Relaxed structures: amorphous SiO2/HfO2 with an oxide layer of 75% Ga and 25% Po

Each slab has the added oxide between SiO2 below and HfO2 above. Learned potentials melted, quenched and relaxed it. DFT then relaxed only its middle, for up to 12 steps.

A slab (Ga6Hf24O109Po2Si24), relaxed in r2SCAN:
165
Lattice="10.5 0 0 0 10.5 0 0 0 29" pbc="T T F"
O 6.755 5.609 5.409
O 3.919 6.022 5.399
O 9.316 6.219 5.416
O 10.026 8.776 5.415
O 8.464 3.611 5.583
O 1.366 6.71 5.582
O 8.96 0.891 5.798
Si 8.218 5.173 5.982
Si 10.4 7.28 5.983
O 2.693 2.35 6.096
O 5.055 3.831 6.15
Si 5.292 5.45 6.082
O 0.951 0.298 6.263
Si 9.948 10.167 6.266
Si 2.692 6.386 6.433
Si 8.991 2.382 6.502
O 4.995 1.237 6.79
Si 4.161 2.634 6.768
O 0.071 2.704 6.775
Si 1.38 1.749 6.861
O 3.12 7.67 7.327
O 5.401 6.365 7.449
O 5.299 9.043 7.402
O 2.547 5.173 7.526
O 8.339 5.241 7.601
O 10.437 7.407 7.614
O 9.418 9.768 7.764
Si 5.199 0.071 7.916
O 8.08 2.36 7.856
Si 4.609 7.704 7.984
O 3.86 3.095 8.29
O 1.715 1.569 8.425
O 6.625 0.3 8.624
Si 9.597 8.398 8.614
O 3.906 0.121 8.895
Si 3.162 4.442 8.854
O 8.208 7.57 8.883
Si 8.342 5.941 9.042
Si 7.61 1.484 9.124
Si 2.683 0.935 9.569
O 4.547 7.752 9.602
O 1.823 4.315 9.764
O 4.172 5.24 9.846
O 8.938 0.847 9.88
O 7.102 5.377 9.905
O 9.691 5.753 9.948
O 6.844 2.471 10.1
O 10.122 8.33 10.186
O 2.027 10.313 10.546
O 2.831 2.176 10.613
Si 4.308 6.605 10.732
O 0.141 2.652 10.819
Si 1.648 3.261 10.961
Si 9.741 6.949 11.081
Si 9.705 1.407 11.181
Si 7.002 5.742 11.478
O 5.613 6.557 11.729
O 8.245 6.76 11.812
O 3.119 6.861 11.775
Ga 6.71 2.589 11.867
O 0.085 0.404 12.123
Si 1.668 10.45 12.123
O 8.489 1.742 12.241
O 5.126 1.801 12.297
O 0.292 6.779 12.256
O 6.78 4.377 12.354
O 1.833 3.796 12.462
O 1.816 9.069 12.873
O 2.588 1.043 12.964
O 7.07 9.629 13.026
Hf 1.898 7.178 13.287
Si 4.082 1.506 13.455
Ga 8.151 0.478 13.602
O 7.033 1.821 14.178
Po 5.659 9.127 14.345
O 3.876 2.906 14.364
Hf 1.838 3.882 14.446
O 3.122 5.531 14.438
O 4.58 0.292 14.456
O 0.271 4.993 14.525
Po 5.334 4.584 14.668
O 7.713 4.454 14.82
O 9.451 10.369 14.811
O 3.163 8.046 14.974
Si 7.579 2.877 15.235
O 8.532 6.874 15.343
O 0.646 7.891 15.252
Ga 9.294 5.225 15.543
O 1.154 2.41 15.662
O 9.037 2.552 15.748
Ga 10.299 1.198 15.761
O 6.94 9.723 15.762
Hf 9.172 8.553 15.914
O 6.087 3.125 16.029
Si 1.972 8.534 15.991
Ga 3.12 6.146 16.317
O 4.995 5.82 16.355
O 1.707 10.066 16.39
O 2.219 4.585 16.674
O 9.804 4.732 17.313
O 2.503 7.613 17.361
O 5.152 8.432 17.54
O 10.431 1.206 17.64
O 7.614 1.318 17.64
Hf 0.952 3.302 17.623
O 7.759 8.195 17.552
O 10.227 8.739 17.594
O 5.103 1.136 17.691
O 7.081 4.791 17.88
Hf 6.456 10.073 17.884
Hf 6.342 6.67 18.018
Ga 0.966 10.145 18.143
Hf 6.361 2.88 18.17
O 2.364 2.342 18.522
O 2.577 9.998 19.022
Hf 3.848 8.373 19.091
Hf 3.79 1.258 19.203
Hf 8.982 1.287 19.202
Hf 8.872 4.872 19.182
Hf 9.074 8.211 19.238
O 7.839 10.025 19.36
O 7.852 3.001 19.51
O 10.362 3.183 19.453
O 7.719 6.618 19.476
O 4.969 6.697 19.465
O 5.043 2.882 19.616
O 10.223 6.528 19.617
O 5.095 9.934 19.612
O 10.352 10.092 19.689
O 3.889 1.291 21.29
O 9.14 1.296 21.288
O 3.893 4.792 21.291
O 9.143 4.798 21.29
O 3.895 8.297 21.293
O 9.146 8.29 21.291
O 1.164 1.291 21.484
O 6.414 1.293 21.487
O 1.168 4.792 21.486
O 6.418 4.793 21.485
O 1.173 8.291 21.485
O 6.42 8.29 21.486
Hf 0.05 3.042 21.771
Hf 5.3 3.043 21.774
Hf 0.052 6.543 21.775
Hf 5.304 6.542 21.775
Hf 0.053 10.04 21.771
Hf 5.301 10.041 21.775
Hf 2.635 1.29 22.873
Hf 7.885 1.292 22.872
Hf 2.636 4.789 22.875
Hf 7.887 4.792 22.874
Hf 2.639 8.291 22.876
Hf 7.889 8.291 22.875
O 3.927 3.041 23.243
O 9.177 3.044 23.24
O 3.93 6.539 23.244
O 9.181 6.542 23.246
O 3.93 10.043 23.248
O 9.179 10.044 23.239
O 1.486 3.039 23.3
O 6.737 3.044 23.302
O 1.489 6.542 23.304
O 6.74 6.541 23.303
O 1.488 10.04 23.3
O 6.739 10.04 23.301

A slab (Ga6Hf24O109Po2Si24), relaxed in r2SCAN:
165
Lattice="10.5 0 0 0 10.5 0 0 0 29" pbc="T T F"
O 10.09 9.16 5.282
O 9.346 1.275 5.367
O 10.116 6.56 5.352
O 9.196 4.045 5.498
O 2.081 8.043 5.592
Si 0.441 7.893 5.864
O 7.469 5.895 6.032
Si 9.087 5.543 6.143
Si 9.2 10.285 6.058
O 4.703 9.292 6.182
O 7.614 9.796 6.155
O 5.853 1.203 6.349
Si 9.341 2.633 6.287
O 4.55 5.86 6.339
Si 3.198 8.731 6.664
Si 6.062 10.117 6.694
O 5.995 3.833 6.81
Si 6.083 5.442 6.806
O 0.166 2.857 7.189
Si 6.465 2.39 7.292
O 8.076 2.392 7.267
O 2.293 9.936 7.258
Si 3.392 6.002 7.54
O 0.282 7.858 7.505
O 10.027 10.475 7.464
O 1.754 5.787 7.607
O 9.614 5.577 7.72
O 3.493 7.612 7.817
O 6.267 6.156 8.249
Si 1.002 10.329 8.158
Si 0.398 6.431 8.316
O 6.15 9.936 8.31
O 3.85 4.76 8.51
O 1.461 1.271 8.739
Si 0.568 2.601 8.731
O 6.029 2.026 8.809
O 8.47 7.903 9.19
O 1.451 3.792 9.302
Si 7.298 6.752 9.41
Si 6.254 0.578 9.494
O 0.52 9.443 9.462
O 9.753 2.382 9.667
Si 2.975 4.1 9.751
O 0.237 6.888 9.852
Si 9.907 8.344 9.979
O 8.014 5.449 10.1
O 7.684 0.734 10.275
O 3.58 2.739 10.415
O 4.998 0.398 10.484
O 6.265 7.34 10.502
O 2.76 5.351 10.73
Si 8.75 1.861 10.819
Si 4.171 1.508 11.338
O 7.998 3.176 11.442
O 9.487 8.876 11.442
Si 7.867 4.771 11.552
Si 5.895 6.839 11.99
O 3.023 0.589 12.087
O 9.586 1.204 12.051
O 6.374 5.192 12.148
O 4.309 6.847 12.144
Si 3.099 5.795 12.234
O 5.214 2.141 12.39
O 8.969 5.429 12.57
O 1.81 6.511 12.914
O 6.683 7.757 13.031
O 3.42 4.467 13.052
Po 9.569 10.03 13.212
Ga 4.893 3.555 13.402
Si 2.708 10.299 13.463
O 10.117 7.75 13.683
O 1.06 10.183 13.739
Si 9.325 6.328 13.848
O 3.208 8.791 13.883
O 3.405 0.608 14.712
Po 1.594 7.404 14.707
O 5.127 6.079 14.811
Ga 6.371 7.343 14.795
O 10.393 5.614 14.887
O 8.084 6.487 14.909
O 1.415 2.509 14.963
O 4.662 3.353 15.159
O 9.357 0.842 15.28
O 6.961 2.161 15.63
O 2.373 5.526 15.732
O 5.898 8.81 15.712
Ga 4.308 9.707 15.743
Ga 4.158 5.037 15.834
Hf 0.868 4.048 15.918
Si 8.503 1.982 16.031
O 9.367 3.427 16.074
Hf 1.815 1.029 16.223
O 10.174 8.007 16.474
O 2.61 9.48 16.527
Hf 5.274 2.216 16.816
Hf 9.018 6.37 16.788
O 5.263 0.212 17.137
O 3.277 1.839 17.082
O 7.323 7.242 17.366
O 4.608 4.393 17.49
O 0.251 5.28 17.61
O 8.352 1.924 17.735
O 0.903 2.779 17.692
O 0.828 0.181 17.918
O 8.097 4.923 17.963
Hf 6.229 8.872 18.003
O 8.201 9.801 18.021
O 4.389 8.151 18.061
Hf 10.088 9.012 18.205
Hf 9.548 3.574 18.355
Ga 2.853 8.979 18.354
O 5.462 2.366 18.879
O 1.398 7.98 18.862
O 9.46 7.194 18.97
Hf 8.166 0.74 19.426
Hf 4.358 4.082 19.389
Hf 0.878 6.117 19.444
Hf 1.258 1.481 19.459
Hf 7.565 6.308 19.48
Ga 4.484 0.981 19.683
O 6.529 7.867 19.721
O 2.912 10.327 19.706
O 9.822 2.148 19.773
O 3.017 2.425 19.791
O 2.607 5.1 19.814
O 6.201 10.479 19.787
O 9.839 4.842 19.99
O 6.14 4.879 19.973
O 9.749 10.081 19.993
O 0.987 0.926 21.587
O 4.498 0.921 21.591
O 7.998 0.926 21.589
O 0.982 6.174 21.584
O 4.498 6.171 21.586
O 7.986 6.176 21.587
O 4.49 3.645 21.775
O 7.988 3.65 21.78
O 0.987 3.65 21.778
O 0.993 8.901 21.773
O 4.495 8.898 21.779
O 7.994 8.899 21.784
Hf 2.739 4.764 22.065
Hf 6.239 4.768 22.07
Hf 9.737 4.769 22.068
Hf 2.744 10.017 22.07
Hf 6.246 10.016 22.073
Hf 9.743 10.021 22.071
Hf 0.988 2.184 23.169
Hf 4.491 2.183 23.17
Hf 7.99 2.183 23.17
Hf 0.99 7.434 23.164
Hf 4.492 7.431 23.167
Hf 7.992 7.431 23.171
O 2.741 0.892 23.538
O 6.247 0.893 23.542
O 9.743 0.892 23.544
O 2.74 6.141 23.529
O 6.241 6.141 23.543
O 9.737 6.142 23.54
O 2.74 3.333 23.595
O 6.237 3.334 23.599
O 9.738 3.335 23.597
O 2.741 8.581 23.596
O 6.241 8.583 23.601
O 9.746 8.584 23.597

A slab (Ga6Hf24O109Po2Si24), relaxed in r2SCAN:
165
Lattice="10.5 0 0 0 10.5 0 0 0 29" pbc="T T F"
O 8.869 8.301 5.404
O 10.175 5.834 5.526
O 0.759 0.532 5.662
O 0.396 3.266 5.707
O 6.502 7.397 5.652
O 6.655 10.052 5.654
O 6.299 2.237 5.791
O 8.28 4 5.806
O 0.887 8.255 5.966
Si 7.415 8.677 6.049
Si 10.03 7.358 6.092
Si 9.808 4.388 6.2
O 5.803 4.938 6.204
Si 6.811 3.659 6.397
Si 0.844 1.93 6.512
Si 6.358 0.833 6.636
Si 0.954 9.727 6.647
Si 6.037 6.415 6.847
O 2.39 1.992 7.075
O 2.43 9.941 7.315
O 4.859 0.7 7.352
O 7.738 0.859 7.534
O 4.779 7.23 7.489
O 10.222 1.77 7.712
O 9.678 7.114 7.655
O 7.6 8.695 7.691
O 10.159 9.803 7.669
Si 3.263 0.778 7.786
O 9.866 4.404 7.815
O 6.827 3.411 7.994
O 7.197 6.24 8.005
Si 9.21 0.554 8.181
Si 8.287 7.394 8.424
O 2.878 5.903 8.556
O 4.265 3.652 8.813
Si 3.914 7.117 8.832
Si 5.827 3.417 9.264
O 1.564 3.765 9.283
Si 0.014 4.317 9.323
O 3.195 1 9.369
Si 2.995 4.495 9.389
O 3.118 8.413 9.373
O 9.005 0.441 9.738
O 0.15 5.817 9.874
O 5.995 2.007 10.027
O 4.969 6.823 10.035
O 8.582 7.471 9.996
O 0.655 8.224 10.259
O 6.148 4.55 10.373
O 9.699 3.553 10.519
Si 10.044 7.11 10.616
Si 2.17 8.502 10.688
Si 3.053 0.82 10.945
O 3.527 4.857 10.917
Si 5.035 5.543 11.013
Si 8.716 0.265 11.296
O 2.216 9.99 11.306
Si 5.949 1.375 11.513
O 7.12 0.266 11.602
O 4.54 0.517 11.587
O 2.303 1.973 11.729
O 9.408 9.437 11.825
O 2.683 7.577 11.915
O 9.388 1.518 12.074
Si 9.578 3.145 12.123
O 10.004 6.732 12.203
O 5.498 5.95 12.478
O 5.912 2.374 12.746
O 8.359 3.815 12.923
O 0.433 3.293 13.03
Po 1.346 6.429 13.142
Ga 1.249 1.636 13.176
Ga 9.72 9.259 13.574
Ga 6.984 3.208 13.937
Po 4.232 9.708 13.853
O 0.732 8.208 14.027
O 0.296 0.302 14.104
Si 5.337 5.956 14.086
O 2.799 0.723 14.3
O 8.049 9.19 14.268
O 3.748 5.817 14.403
O 6.019 7.385 14.574
O 6.157 4.704 14.735
O 5.233 0.422 15.056
O 1.056 5.696 15.093
O 3.162 8.749 15.228
Si 7.37 8.1 15.252
Hf 1.426 9.795 15.5
O 7.038 2.368 15.67
O 8.497 7.035 15.693
O 4.147 3.119 15.863
Hf 2.869 4.871 16.055
Ga 3.773 1.351 16.152
Ga 6.824 0.62 16.34
O 6.694 9.094 16.404
Hf 10.106 6.091 16.48
O 10.366 9.191 16.487
O 1.716 3.382 16.624
Hf 5.941 3.837 16.846
O 2.253 0.462 16.987
O 4.462 5.395 17.155
O 9.772 4.43 17.351
O 7.207 5.207 17.391
O 5.178 0.807 17.496
O 1.62 5.842 17.555
O 8.151 0.298 17.711
O 9.876 6.997 18.271
Hf 9.505 9.031 18.288
Hf 1.127 3.676 18.441
Hf 6.17 9.212 18.454
O 0.074 2.047 18.698
O 5.212 3.395 18.659
O 4.878 7.782 18.719
O 7.769 8.323 18.924
O 1.129 8.758 18.905
Hf 1.549 0.535 19.038
O 2.657 2.352 19.031
O 7.922 2.983 18.968
Hf 8.369 4.85 18.971
Hf 4.855 5.889 19.127
Ga 8.775 1.425 19.184
Hf 1.23 6.785 19.328
Hf 4.667 1.623 19.385
O 2.952 5.519 19.749
O 9.971 10.45 19.71
O 3.305 0.033 19.788
O 6.293 0.222 19.777
O 10.433 5.063 19.766
O 6.634 5.401 19.881
O 1.367 1.342 21.432
O 4.871 1.337 21.431
O 8.375 1.341 21.436
O 1.371 6.593 21.444
O 4.873 6.588 21.441
O 8.378 6.59 21.44
O 1.374 4.066 21.64
O 4.87 4.061 21.63
O 8.376 4.064 21.635
O 1.375 9.313 21.632
O 4.876 9.311 21.626
O 8.379 9.313 21.63
Hf 3.123 5.179 21.927
Hf 6.623 5.179 21.921
Hf 10.125 5.182 21.928
Hf 3.125 10.428 21.912
Hf 6.627 10.428 21.915
Hf 10.126 10.432 21.918
Hf 1.372 2.59 23.022
Hf 4.871 2.59 23.017
Hf 8.373 2.593 23.022
Hf 1.375 7.846 23.027
Hf 4.877 7.844 23.022
Hf 8.378 7.844 23.023
O 3.121 1.297 23.383
O 6.622 1.297 23.388
O 10.123 1.3 23.393
O 6.62 3.739 23.445
O 6.628 6.548 23.393
O 3.125 6.551 23.398
O 10.124 6.552 23.402
O 3.128 8.993 23.445
O 6.626 8.991 23.443
O 10.126 8.995 23.45
O 3.125 3.739 23.455
O 10.122 3.741 23.454

A slab (Ga6Hf24O109Po2Si24), relaxed in r2SCAN:
165
Lattice="10.5 0 0 0 10.5 0 0 0 29" pbc="T T F"
O 4.819 0.511 5.401
O 2.461 5.691 5.564
O 5.513 8.206 5.553
O 10.147 10.12 5.641
O 2.208 0.648 5.729
O 5.112 5.533 5.741
O 7.657 6.452 5.706
O 1.726 8.403 5.668
O 7.354 10.024 5.668
O 3.628 3.132 5.755
O 10.402 6.494 5.934
Si 5.764 9.775 5.996
Si 3.611 1.467 6.077
Si 6.106 6.777 6.144
Si 1.202 9.896 6.147
Si 3.704 4.766 6.167
Si 1.471 6.856 6.202
Si 8.765 9.824 6.485
Si 8.962 6.721 6.676
O 8.879 8.307 7.081
O 5.441 9.821 7.603
O 8.666 0.412 7.675
O 3.866 1.414 7.678
O 6.324 6.992 7.75
O 8.414 3.063 7.823
O 3.632 4.993 7.788
O 1.766 6.825 7.811
O 1.096 9.805 7.751
O 8.94 5.704 7.956
Si 5.03 0.634 8.494
O 6.371 1.542 8.545
Si 7.987 1.631 8.472
Si 3.048 6.274 8.632
Si 8.961 4.293 8.753
O 4.09 7.516 8.831
O 0.57 1.378 9.142
O 0.04 3.918 9.113
Si 5.643 7.22 9.199
Si 0.729 10.28 9.258
O 2.579 2.748 9.844
Si 0.961 2.787 9.822
O 4.437 0.748 10.012
O 8.359 1.414 10.047
O 9.851 9.78 9.977
O 8.118 4.452 10.085
O 2.607 5.785 10.097
O 5.842 5.851 10.111
O 6.218 8.412 10.122
O 1.823 9.774 10.349
Si 3.676 1.98 10.803
Si 8.895 0.175 10.95
Si 7.186 5.423 10.953
O 4.644 3.178 11.313
O 7.919 6.834 11.322
O 0.56 2.923 11.359
O 0.881 7.418 11.431
Si 2.297 6.593 11.454
Si 7.042 8.229 11.538
O 7.909 9.594 11.631
Si 1.728 8.861 11.7
O 3.154 7.985 11.783
O 2.961 1.25 12.103
O 9.576 0.916 12.232
O 6.873 4.514 12.264
Si 10.27 2.346 12.614
Ga 4.151 4.354 12.582
O 2.633 5.557 12.637
O 6.207 7.992 12.881
O 9.247 3.521 13.023
O 1.264 9.503 13.088
Si 7.799 4.019 13.536
Si 2.508 1.764 13.582
O 0.894 2.006 13.717
O 3.239 3.256 13.727
O 4.984 5.651 13.688
Ga 6.543 6.899 14.325
O 7.175 2.832 14.384
O 7.868 5.453 14.37
Po 10.111 9.18 14.546
Po 3.457 6.65 14.64
O 3.019 1.233 15.009
O 8.371 0.075 15.176
O 7.896 7.805 15.224
O 2.885 5.096 15.597
Ga 9.167 5.952 15.682
O 0.032 7.315 15.667
Hf 3.399 3.078 15.839
O 5.202 7.176 15.765
O 0.55 10.304 15.798
O 9.855 4.228 15.896
Hf 7.419 1.726 16.025
O 5.24 3.134 16.227
Ga 7.539 9.283 16.253
O 6.153 0.196 16.474
O 9.153 1.75 17.316
O 8.757 6.159 17.477
O 9.195 9.077 17.52
O 1.223 1.925 17.649
Hf 0.005 3.607 17.612
O 3.019 3.676 17.718
Hf 0.184 0.149 17.815
O 6.708 8.745 17.817
O 6.815 2.262 17.882
O 6.219 5.345 17.942
O 0.875 5.454 17.921
Hf 5.354 7.2 17.945
O 1.285 8.909 17.909
Hf 0.035 7.298 18.02
O 3.64 6.422 18.214
Ga 5.376 10.471 18.227
Hf 5.246 3.527 18.318
O 4.331 1.476 18.472
O 4.226 9.01 18.625
O 9.102 3.803 19.044
Hf 7.858 5.525 19.226
Hf 8.131 1.977 19.314
Hf 2.605 2.125 19.271
Hf 2.479 5.27 19.269
Hf 8.089 8.998 19.341
Ga 2.5 8.936 19.372
O 9.299 0.24 19.456
O 1.657 0.234 19.631
O 9.223 7.3 19.598
O 6.669 0.193 19.656
O 1.231 3.62 19.744
O 1.531 7.217 19.741
O 6.568 7.196 19.738
O 6.712 3.713 19.837
O 3.927 3.792 19.864
O 2.562 1.966 21.393
O 7.815 1.966 21.411
O 2.558 5.465 21.392
O 7.81 5.47 21.41
O 2.564 8.979 21.394
O 7.819 8.976 21.411
O 0.033 1.966 21.597
O 5.289 1.968 21.603
O 0.03 5.465 21.594
O 5.284 5.47 21.597
O 0.035 8.968 21.599
O 5.29 8.971 21.602
Hf 1.15 0.218 21.879
Hf 6.404 0.219 21.896
Hf 1.146 3.716 21.877
Hf 6.4 3.719 21.893
Hf 1.145 7.217 21.875
Hf 6.399 7.219 21.894
Hf 3.809 1.967 22.984
Hf 9.067 1.964 22.994
Hf 3.808 5.467 22.981
Hf 9.064 5.464 22.993
Hf 3.812 8.971 22.982
Hf 9.069 8.966 22.994
O 2.516 7.22 23.345
O 2.519 0.223 23.355
O 4.959 0.218 23.416
O 7.773 0.218 23.372
O 10.216 0.215 23.414
O 2.515 3.719 23.35
O 4.955 3.721 23.411
O 7.769 3.717 23.367
O 10.212 3.715 23.412
O 4.954 7.218 23.413
O 7.769 7.219 23.367
O 10.212 7.212 23.409

A slab (Ga6Hf24O109Po2Si24), relaxed in r2SCAN:
165
Lattice="10.5 0 0 0 10.5 0 0 0 29" pbc="T T F"
O 3.032 5.545 5.384
O 1.016 7.548 5.418
O 3.666 2.724 5.46
O 10.329 9.98 5.609
O 8.821 7.913 5.685
O 4.324 0.111 5.845
O 6.169 8.656 5.809
O 1.853 0.997 5.992
O 6.963 6.157 6.049
O 3.54 8.05 6.046
O 9.912 2.078 6.105
Si 2.386 6.914 6.066
Si 10.304 8.427 6.087
Si 3.625 4.202 6.15
Si 3.38 1.358 6.312
Si 0.332 0.782 6.427
Si 7.364 7.682 6.352
Si 4.714 9.126 6.39
O 7.902 3.769 6.537
O 5.187 4.408 6.518
O 10.488 4.592 6.829
Si 6.7 4.818 6.895
Si 9.413 3.357 6.973
O 2.556 3.998 7.373
O 1.871 6.428 7.549
O 10.494 8.426 7.717
Si 1.29 4.928 7.785
O 3.558 1.579 7.919
O 0.295 0.471 8.031
O 7.48 7.823 7.952
O 4.841 9.188 7.991
O 9.469 2.91 8.533
O 6.757 5.049 8.506
Si 10.331 9.633 8.806
O 4.723 3.605 9.133
Si 4.363 2.065 9.209
O 5.572 0.986 9.304
O 0.729 4.742 9.283
O 8.79 9.711 9.267
Si 7.734 8.484 9.383
Si 5.199 9.883 9.391
Si 5.686 4.807 9.687
Si 10.223 3.549 9.832
O 4.753 6.079 9.995
O 0.714 9.137 10.114
O 6.419 9.111 10.052
O 8.172 7.278 10.322
O 3.958 9.831 10.433
O 3.467 1.87 10.631
O 0.734 2.581 10.611
O 2.471 7.164 10.643
O 9.089 4.082 10.831
O 6.469 4.346 11.005
Si 1.151 7.922 11.145
Si 3.669 6.221 11.236
O 10.419 6.895 11.417
Si 3.804 0.491 11.546
Ga 2.166 3.24 11.47
O 3.091 4.744 11.536
Si 7.861 4.364 11.832
Si 8.858 7.143 11.773
O 5.148 0.842 12.362
O 2.654 0.118 12.55
O 8.144 5.856 12.455
O 4.412 6.863 12.516
O 1.442 8.39 12.683
O 8.563 8.447 12.679
O 7.683 3.329 13.03
O 2.137 2.514 13.127
Si 1.681 9.762 13.493
O 0.239 10.479 13.616
Si 5.376 0.387 13.912
Ga 9.518 9.172 14.03
O 4.903 9.329 13.96
Po 5.664 7.473 14.145
O 0.565 4.455 14.244
O 6.843 0.728 14.398
O 4.342 1.28 14.838
Po 1.248 2.725 14.837
Ga 7.674 3.641 14.781
O 2.223 9.522 15.005
O 9.815 7.607 15.094
O 8.415 5.174 15.325
O 3.259 3.604 15.418
O 4.235 6.846 15.375
O 8.927 2.423 15.574
Hf 10.265 5.725 15.621
O 8.944 9.9 15.614
O 5.945 3.418 15.658
Si 4.534 2.579 15.756
Ga 7.901 0.849 15.852
O 6.635 8.376 15.905
Ga 3.396 5.412 16.098
O 1.716 5.84 16.585
Hf 8.782 8.222 16.87
Hf 2.168 9.643 16.953
O 0.242 3.89 17.068
O 1.404 0.861 17.231
O 4.475 2.207 17.338
O 7.283 1.696 17.41
Ga 9.125 3.053 17.385
O 4.463 4.925 17.549
O 9.717 6.358 17.532
O 0.323 8.825 17.466
O 4.124 10.055 17.55
Hf 5.85 8.793 17.794
O 7.832 4.28 17.87
O 7.813 9.735 17.858
Hf 6.005 3.537 18.037
O 7.257 7.276 18.062
Hf 0.843 5.21 18.585
O 4.559 7.623 18.607
O 9.517 1.926 18.8
O 1.944 6.951 18.987
Hf 4.305 0.986 19.114
Hf 7.826 0.697 19.181
Hf 0.872 1.061 19.218
Hf 8.109 5.918 19.204
Hf 4.001 5.924 19.253
Hf 0.52 8.282 19.394
O 2.607 1.901 19.511
O 5.958 2.137 19.493
O 2.045 9.802 19.48
O 2.453 4.588 19.636
O 5.965 4.966 19.621
O 5.951 10.026 19.58
O 9.705 4.66 19.68
O 9.693 10.091 19.742
O 9.369 7.39 19.795
O 0.739 0.693 21.33
O 4.246 0.695 21.325
O 7.749 0.689 21.334
O 0.735 5.941 21.33
O 4.244 5.94 21.326
O 7.741 5.939 21.33
O 0.739 3.416 21.519
O 4.242 3.419 21.519
O 7.74 3.412 21.519
O 0.743 8.668 21.522
O 4.247 8.67 21.51
O 7.749 8.665 21.521
Hf 2.49 4.536 21.812
Hf 5.993 4.537 21.813
Hf 9.489 4.535 21.812
Hf 2.496 9.788 21.808
Hf 6 9.788 21.808
Hf 9.496 9.788 21.819
Hf 0.742 1.952 22.911
Hf 4.243 1.953 22.909
Hf 7.742 1.951 22.915
Hf 0.74 7.202 22.911
Hf 4.243 7.205 22.903
Hf 7.742 7.2 22.912
O 2.498 0.664 23.276
O 5.994 0.664 23.278
O 9.497 0.663 23.291
O 2.491 3.104 23.339
O 5.991 3.105 23.343
O 9.49 3.103 23.339
O 2.491 5.916 23.276
O 5.993 5.914 23.282
O 9.49 5.911 23.282
O 2.497 8.355 23.333
O 5.991 8.356 23.334
O 9.493 8.353 23.347
